Relaxed surfaces of La3MgAlS7 (P63)

Miller indices refer to the conventional cell with roughly a = 10.3 Å, c = 6.0 Å. A slab's termination, or an adsorbate's site, needn't be the most stable one. Unless it was free, the lattice is the bulk crystal's, which may come from another functional.

A (11-20) slab (4 Al, 12 La, 4 Mg and 28 S atoms), relaxed in r2SCAN:
48
Lattice="6.1163 0 0 0 17.7552 0 0 0 26.0504" pbc="T T F"
La 5.885 11.023 8.245
S 1.499 3.584 8.437
S 0.109 8.212 8.539
S 3.164 10.359 8.796
S 4.765 13.492 8.762
La 5.942 1.303 8.889
La 0.062 5.703 9.968
S 4.742 16.897 10.008
S 3.296 6.716 10.157
Mg 1.744 8.855 10.319
Al 2.435 3.072 10.423
Mg 4.679 8.818 10.434
S 1.713 14.799 10.444
Al 5.628 14.814 10.353
S 4.669 3.132 10.487
S 1.662 0.99 10.821
S 0.172 10.961 10.89
La 3.025 12.302 10.993
S 1.554 4.305 12.06
S 0.236 7.593 12.114
S 4.72 14.143 12.326
La 3.005 16.501 12.347
S 3.273 9.627 12.377
La 2.994 6.765 12.977
La 6.052 2.112 13.073
La 6.063 10.132 13.704
S 1.662 12.49 13.724
S 0.214 17.005 13.673
S 3.294 1.285 13.937
S 4.612 4.573 13.991
La 6.083 14.33 15.057
S 4.72 7.888 15.229
S 3.23 15.671 15.16
Mg 1.621 0.06 15.616
S 1.611 5.745 15.564
Al 5.494 5.806 15.627
S 4.771 11.834 15.606
Mg 4.802 0.023 15.732
Al 2.57 11.819 15.698
S 0.238 2.161 15.893
S 1.684 9.736 16.042
La 3.12 3.174 16.082
La 2.884 7.574 17.162
S 1.707 13.141 17.289
S 0.106 16.274 17.255
S 3.167 0.665 17.511
S 4.557 5.293 17.613
La 2.827 15.609 17.806

A (11-20) slab with CO added as an adsorbate (4 Al, 1 C, 12 La, 4 Mg, 1 O and 28 S atoms), relaxed in r2SCAN with the first 24 atoms held:
50
Lattice="6.1163 0 0 0 17.7552 0 0 0 26.0504" pbc="T T F"
La 5.885 11.023 6.995
S 1.499 3.584 7.187
S 0.109 8.212 7.289
S 3.164 10.359 7.546
S 4.765 13.492 7.512
La 5.942 1.303 7.639
La 0.062 5.703 8.718
S 4.742 16.897 8.758
S 3.296 6.716 8.907
Mg 1.744 8.855 9.069
Al 5.628 14.814 9.103
Al 2.435 3.072 9.173
S 4.669 3.132 9.237
Mg 4.679 8.818 9.184
S 1.713 14.799 9.194
S 1.662 0.99 9.571
S 0.172 10.961 9.64
La 3.025 12.302 9.743
S 1.554 4.305 10.81
S 0.236 7.593 10.864
S 3.273 9.627 11.127
S 4.72 14.143 11.076
La 3.005 16.501 11.097
La 6.052 2.112 11.823
La 2.989 6.774 11.738
La 6.069 10.135 12.449
S 0.208 17.009 12.423
S 1.667 12.503 12.462
S 3.286 1.284 12.682
S 4.605 4.572 12.727
La 6.088 14.334 13.804
S 3.224 15.672 13.907
S 4.756 7.889 14.019
S 1.615 5.735 14.319
Mg 1.616 0.058 14.365
Al 5.503 5.786 14.36
Al 2.584 11.828 14.428
S 4.785 11.839 14.357
Mg 4.796 0.022 14.481
S 0.228 2.159 14.643
S 1.717 9.739 14.733
La 3.103 3.17 14.818
La 2.869 7.601 15.946
S 1.718 13.137 16.03
S 0.101 16.272 16.005
S 3.16 0.667 16.259
S 4.561 5.262 16.35
La 2.825 15.61 16.554
C 5.401 7.952 17.223
O 0.388 7.914 17.494

A (11-20) slab with CO added as an adsorbate (4 Al, 1 C, 12 La, 4 Mg, 1 O and 28 S atoms), relaxed in r2SCAN with the first 24 atoms held:
50
Lattice="6.1163 0 0 0 17.7552 0 0 0 26.0504" pbc="T T F"
La 5.885 11.023 6.995
S 1.499 3.584 7.187
S 0.109 8.212 7.289
S 3.164 10.359 7.546
S 4.765 13.492 7.512
La 5.942 1.303 7.639
La 0.062 5.703 8.718
S 4.742 16.897 8.758
S 3.296 6.716 8.907
Mg 1.744 8.855 9.069
Al 5.628 14.814 9.103
Al 2.435 3.072 9.173
S 4.669 3.132 9.237
Mg 4.679 8.818 9.184
S 1.713 14.799 9.194
S 1.662 0.99 9.571
S 0.172 10.961 9.64
La 3.025 12.302 9.743
S 1.554 4.305 10.81
S 0.236 7.593 10.864
S 3.273 9.627 11.127
S 4.72 14.143 11.076
La 3.005 16.501 11.097
La 6.052 2.112 11.823
La 2.994 6.761 11.734
La 6.064 10.126 12.445
S 0.21 17.004 12.425
S 1.652 12.493 12.475
S 3.289 1.287 12.686
S 4.621 4.573 12.736
La 6.077 14.335 13.809
S 3.222 15.669 13.91
S 4.742 7.886 13.96
S 1.632 5.757 14.321
S 4.756 11.829 14.35
Mg 1.621 0.07 14.363
Al 5.521 5.801 14.37
Al 2.552 11.818 14.447
Mg 4.798 0.03 14.482
S 0.232 2.162 14.642
La 3.123 3.192 14.828
S 1.667 9.74 14.802
La 2.95 7.611 15.931
S 0.098 16.274 16.005
S 1.708 13.138 16.051
S 3.161 0.671 16.26
S 4.581 5.293 16.356
La 2.82 15.621 16.557
C 4.513 9.877 17.182
O 5.052 10.676 17.758

A (20-21) slab (6 Al, 18 La, 6 Mg and 42 S atoms), relaxed in r2SCAN with the first 27 atoms held:
72
Lattice="10.251 0 0 5.1255 15.1144 0 0 0 26.3022" pbc="T T F"
S 12.196 12.083 11.297
S 6.779 0.664 11.412
Mg 10.251 13.75 11.536
S 8.643 6.007 11.619
S 8.598 11.786 11.706
S 3.181 0.367 11.821
S 1.933 5.677 12.075
La 7.768 3.379 12.385
S 4.834 3.6 12.572
Al 5.125 10.177 12.599
S 3.193 9.02 12.674
La 1.986 2.874 13.081
S 6.733 8.689 13.13
Al 10.251 5.964 13.198
La 4.629 6.582 13.178
La 10.748 10.35 13.193
Mg 5.125 1.111 13.332
La 13.39 14.058 13.29
S 5.125 11.975 13.904
S 0.325 0.491 14.013
La 7.609 13.552 13.986
S 10.542 13.8 14.138
S 9.926 4.041 14.328
S 10.251 7.762 14.503
S 7.07 1.919 14.89
S 6.779 5.614 15.005
Mg 5.125 3.586 15.129
Mg 10.106 9.164 7.798
S 8.614 0.811 7.903
S 12.027 10.765 7.863
S 9.177 7.004 8.036
S 8.266 10.646 8.282
S 1.999 0.557 8.407
S 3.04 4.091 8.932
La 12.866 13.63 8.946
S 10.039 13.841 8.996
Al 10.256 0.895 9.387
S 6.607 3.649 9.476
La 7.248 13.066 9.545
La 4.493 1.577 9.579
Al 4.918 4.969 9.568
La 10.635 5.296 9.663
Mg 10.254 11.339 9.664
La 13.292 9.317 9.912
S 5.028 7.076 10.159
La 7.677 8.568 10.264
S 5.456 10.651 10.385
S 10.561 8.922 10.612
S 4.847 14.137 10.696
S 10.219 2.697 10.819
S 3.425 1.553 15.25
S 8.611 10.983 15.204
S 3.278 5.406 15.468
S 12.181 10.685 15.702
La 7.782 8.282 16.117
Al 10.246 0.081 16.236
S 13.423 14.02 16.293
La 4.552 11.523 16.578
La 5.696 0.175 16.708
La 12.082 7.831 16.694
S 4.771 8.573 16.704
S 6.57 13.557 16.734
Al 10.202 11.137 16.844
La 8.436 4.177 16.954
Mg 5.373 5.988 17.08
La 2.369 3.424 17.337
S 10.23 1.886 17.548
S 5.28 3.386 17.685
S 10.939 5.48 17.851
S 9.913 9.175 17.901
S 10.253 13.005 17.997
S 7.45 6.435 18.221

A (20-21) slab (6 Al, 18 La, 6 Mg and 42 S atoms), relaxed in r2SCAN with the first 26 atoms held:
72
Lattice="10.251 0 0 5.1255 15.1144 0 0 0 26.0302" pbc="T T F"
S 5.125 12.976 11.025
S 12.196 7.133 11.412
S 11.904 10.828 11.528
S 8.643 1.057 11.734
Mg 10.251 8.8 11.651
S 8.598 6.836 11.821
S 8.306 10.531 11.936
S 1.933 0.727 12.19
La 12.893 13.543 12.5
Al 5.125 5.227 12.714
S 9.959 13.765 12.688
S 3.193 4.07 12.789
S 6.733 3.739 13.245
La 7.112 13.038 13.196
Al 10.251 1.014 13.313
La 4.629 1.632 13.293
La 10.748 5.4 13.308
La 3.139 9.108 13.405
Mg 10.251 11.275 13.447
S 5.125 7.025 14.019
La 7.609 8.602 14.101
S 5.451 10.655 14.128
S 10.542 8.85 14.254
S 15.051 14.206 14.443
S 10.251 2.812 14.618
S 12.196 12.083 15.005
Mg 10.301 3.844 7.929
S 12.109 5.973 8.036
S 1.998 2.316 8.082
S 13.736 10.984 8.168
S 8.679 2.018 8.26
S 8.4 5.629 8.342
S 7.089 10.661 8.608
La 12.915 8.585 9.07
S 10.046 8.849 9.137
S 8.19 14.069 9.25
La 0.433 0.579 9.589
La 7.249 7.989 9.58
La 9.67 11.67 9.588
Mg 10.311 6.325 9.708
Al 5.131 11.081 9.65
S 11.768 13.757 9.663
Al 10.051 15.052 9.755
La 2.98 4.136 9.856
La 7.662 3.602 10.267
S 5.086 2.001 10.478
S 5.443 5.657 10.51
S 10.501 3.981 10.859
S 4.887 9.168 10.932
S 6.815 0.738 15.29
Mg 10.296 13.717 15.318
S 8.62 6.084 15.372
S 8.612 11.777 15.547
S 3.162 0.496 15.633
La 7.752 3.481 15.916
S 1.914 5.63 16.02
Al 5.172 10.194 16.325
S 3.209 9.032 16.465
La 4.594 6.553 16.676
La 1.699 2.843 16.838
La 10.802 10.06 16.759
S 6.606 8.578 16.891
La 13.593 14.002 16.861
Mg 5.125 1.104 17.032
S 4.921 3.552 17.108
Al 10.152 6.087 17.073
La 7.48 13.637 17.489
S 5.162 11.977 17.69
S 0.391 0.443 17.933
S 10.484 13.937 17.936
S 9.687 4.08 18.017
S 10.248 7.916 18.28

A (11-21) slab (6 Al, 18 La, 6 Mg and 42 S atoms), relaxed in r2SCAN with the first 26 atoms held:
72
Lattice="11.937 0 0 -1.2677 11.8695 0 0 0 28.1291" pbc="T T F"
S 0.839 8.678 11.934
S 7.692 10.488 12.222
S 3.981 0.002 12.452
Mg 7.138 7.941 12.482
S 0.931 2.405 12.666
S 6.625 5.439 12.792
Al 0.008 4.435 12.99
S 7.179 1.61 13.149
La 10.202 1.21 13.242
S 9.612 7.586 13.266
S 9.828 4.03 13.649
La 3.957 6.256 13.745
La 5.098 10.665 13.684
S -1.008 10.982 13.963
S 4.139 3.235 14.132
S 1.146 5.702 14.416
Mg 8.705 9.685 14.446
La 2.527 0.959 14.826
La 0.119 8.419 14.887
S 2.964 8.831 14.864
Al 5.976 2.222 14.954
S 6.522 8.432 14.98
La 8.22 6.005 15.329
S 7.839 11.828 15.677
S 5.24 0.295 15.862
S 0.156 2.105 16.151
S 1.543 4.88 7.98
S 4.573 6.832 8.341
Mg 3.915 4.376 8.435
S 8.276 10.536 8.679
S 3.488 2.039 9.033
S 2.659 9.777 9.146
La 5.546 9.344 9.221
S 6.584 4.021 9.457
La 0.945 2.774 9.743
La 2.037 7.014 9.714
Al 8.718 0.278 9.858
S 6.563 0.196 9.99
S 7.87 7.426 10.136
S -0.392 11.6 10.282
Mg 5.636 6.08 10.41
S 9.899 2.047 10.471
La 9.99 9.37 10.815
S -0.276 5.31 10.937
Al 1.538 10.602 10.89
La 8.783 4.795 10.989
La 5.051 2.471 11.239
S 3.404 5.018 11.256
S 4.757 8.366 11.855
S 7.109 3.455 16.43
Mg 10.237 11.427 16.376
S 9.69 8.889 16.72
S 3.94 5.897 16.776
La 1.294 4.679 16.992
Al 3.135 8.023 16.954
S 0.906 11.033 17.293
S 10.308 4.954 17.409
La 6.94 9.754 17.579
S 1.035 7.481 17.654
La 9.306 2.137 17.839
S 7.187 6.766 18.071
Mg 1.193 1.197 18.237
La 4.733 0.04 18.505
S 4.239 9.202 18.482
S 3.149 2.644 18.606
La 5.666 4.46 18.558
S 7.395 0.305 18.946
S 11.128 0.008 18.973
La -0.78 9.227 19.019
Al 9.007 5.805 19.093
S 8.08 3.892 19.893
S 9.927 7.298 20.429

A (10-10) slab (4 Al, 12 La, 4 Mg and 28 S atoms), relaxed in r2SCAN:
48
Lattice="6.1163 0 0 0 10.251 0 0 0 33.0432" pbc="T T F"
S 4.847 1.927 7.946
S 4.797 8.283 8.361
La 5.776 5.761 8.938
Al 5.59 0.1 9.008
S 1.692 10.229 9.145
S 3.152 5.385 9.858
La 3.077 2.298 9.99
La 3.001 8.33 10.749
S 0.196 3.549 10.782
S 4.725 0.276 11.16
S 0.152 7.05 11.319
Mg 1.679 5.108 12.085
Mg 4.735 5.085 12.145
S 3.258 3.165 12.858
S 1.599 9.894 13.007
La 6.053 1.963 13.284
S 3.242 6.751 13.318
S 0.196 4.823 14.183
La 6.005 7.767 14.193
S 4.703 0.007 15.042
Al 2.48 10.239 15.046
La 2.966 4.614 15.423
S 1.585 1.926 15.768
S 1.577 8.636 16.353
S 4.635 6.741 16.69
S 4.643 3.199 17.275
La 6.024 0.511 17.621
S 1.645 5.118 18.001
Al 5.538 5.137 17.998
La 2.947 7.609 18.85
S 3.254 0.303 18.86
S 0.184 8.625 19.726
La 2.994 3.162 19.76
S 4.657 5.482 20.036
S 0.2 1.96 20.185
Mg 1.677 0.041 20.898
Mg 4.737 0.018 20.958
S 3.21 8.326 21.724
S 1.667 4.849 21.883
S 3.254 1.577 22.261
La 6.06 7.046 22.294
La 0.019 2.827 23.054
S 0.094 9.991 23.185
S 4.751 5.148 23.898
Al 2.532 5.025 24.035
La 2.718 9.615 24.105
S 1.739 7.093 24.682
S 1.789 3.199 25.097

A (21-31) slab (8 Al, 24 La, 8 Mg and 56 S atoms), relaxed in r2SCAN with the first 40 atoms held:
96
Lattice="11.937 0 0 -1.8661 15.8504 0 0 0 27.1494" pbc="T T F"
S 5.459 6.291 11.395
S 10.513 1.285 11.467
La 1.17 2.757 11.451
Al 4.693 0.114 11.74
S 7.276 3.075 11.729
Mg 7.932 5.56 11.85
La 3.015 8.007 12.009
S 8.549 8.101 12.009
S 7.872 13.72 12.221
S 10.366 4.885 12.343
S 5.312 9.891 12.271
S -1.146 11.536 12.318
S 0.17 8.038 12.421
La 3.717 12.48 12.499
S 2.295 5.113 12.653
S 3.555 1.694 12.808
S 4.664 15.282 12.852
La 7.98 10.943 12.955
Mg 6.366 7.736 13.321
La 5.008 4.173 13.446
S -1.025 14.907 13.704
La 9.271 2.636 13.902
Al 8.795 14.307 14.191
S 0.356 2.595 14.311
S 2.325 10.642 14.337
S 7.379 5.636 14.409
La 9.973 7.109 14.392
Al 1.559 4.465 14.682
S 4.142 7.427 14.67
Mg 4.799 9.911 14.792
La -0.119 12.358 14.951
S 5.415 12.452 14.951
S 6.604 2.221 15.163
S 2.178 14.242 15.213
S 9.523 0.037 15.26
S 7.232 9.237 15.285
La 2.449 0.981 15.441
S 8.973 12.389 15.362
S -0.839 9.464 15.594
S 0.421 6.045 15.75
S 1.352 12.351 7.279
S 5.503 6.025 7.834
La 1.908 9.912 8.204
S 8.705 1.948 8.441
S 4.814 9.601 8.363
La 1.946 14.503 8.738
Mg 11.146 1.147 8.835
S 8.531 14.639 8.819
La 6.425 3.495 9.032
S -0.126 3.797 9.166
S -0.752 9.201 9.165
Al 3.921 5.689 9.295
S 1.6 0.461 9.433
S 8.581 5.616 9.389
S 2.206 7.091 9.393
Al 5.76 11.252 9.431
La 6.979 8.012 9.499
S 5.518 0.681 9.678
S 3.68 3.599 9.818
S 4.689 13.12 9.787
S 7.819 10.806 9.898
La -0.634 6.448 10.113
Mg 9.624 3.378 10.251
La 6.39 15.598 10.33
S 2.075 10.562 10.875
La -1.598 14.233 10.872
Al -0.083 9.905 11.194
S 1.549 14.079 11.473
S 3.353 3.724 15.803
La 4.846 15.266 15.854
Mg 3.218 11.981 16.386
La 1.88 8.525 16.606
S 9.638 3.395 16.775
La 5.978 7.12 16.847
Al 7.435 2.873 17.164
S 9.031 6.887 17.247
S 4.37 9.833 17.334
La 6.537 11.699 17.373
S -0.961 15.201 17.478
Al 10.174 8.802 17.59
S 0.914 11.992 17.696
Mg 1.968 14.274 17.73
La 10.245 0.743 17.892
S 3.983 0.941 18.132
S 4.268 13.469 18.068
S 6.375 4.542 18.21
La 11.234 5.4 18.188
S 3.371 6.567 18.193
S 7.556 0.968 18.309
La 10.152 12.568 18.38
La 3.69 3.949 18.538
S 8.771 10.215 18.657
S -0.001 8.074 18.795
S 7.868 13.915 18.795
Mg 1.809 0.958 18.942
S 0.741 3.014 19.162
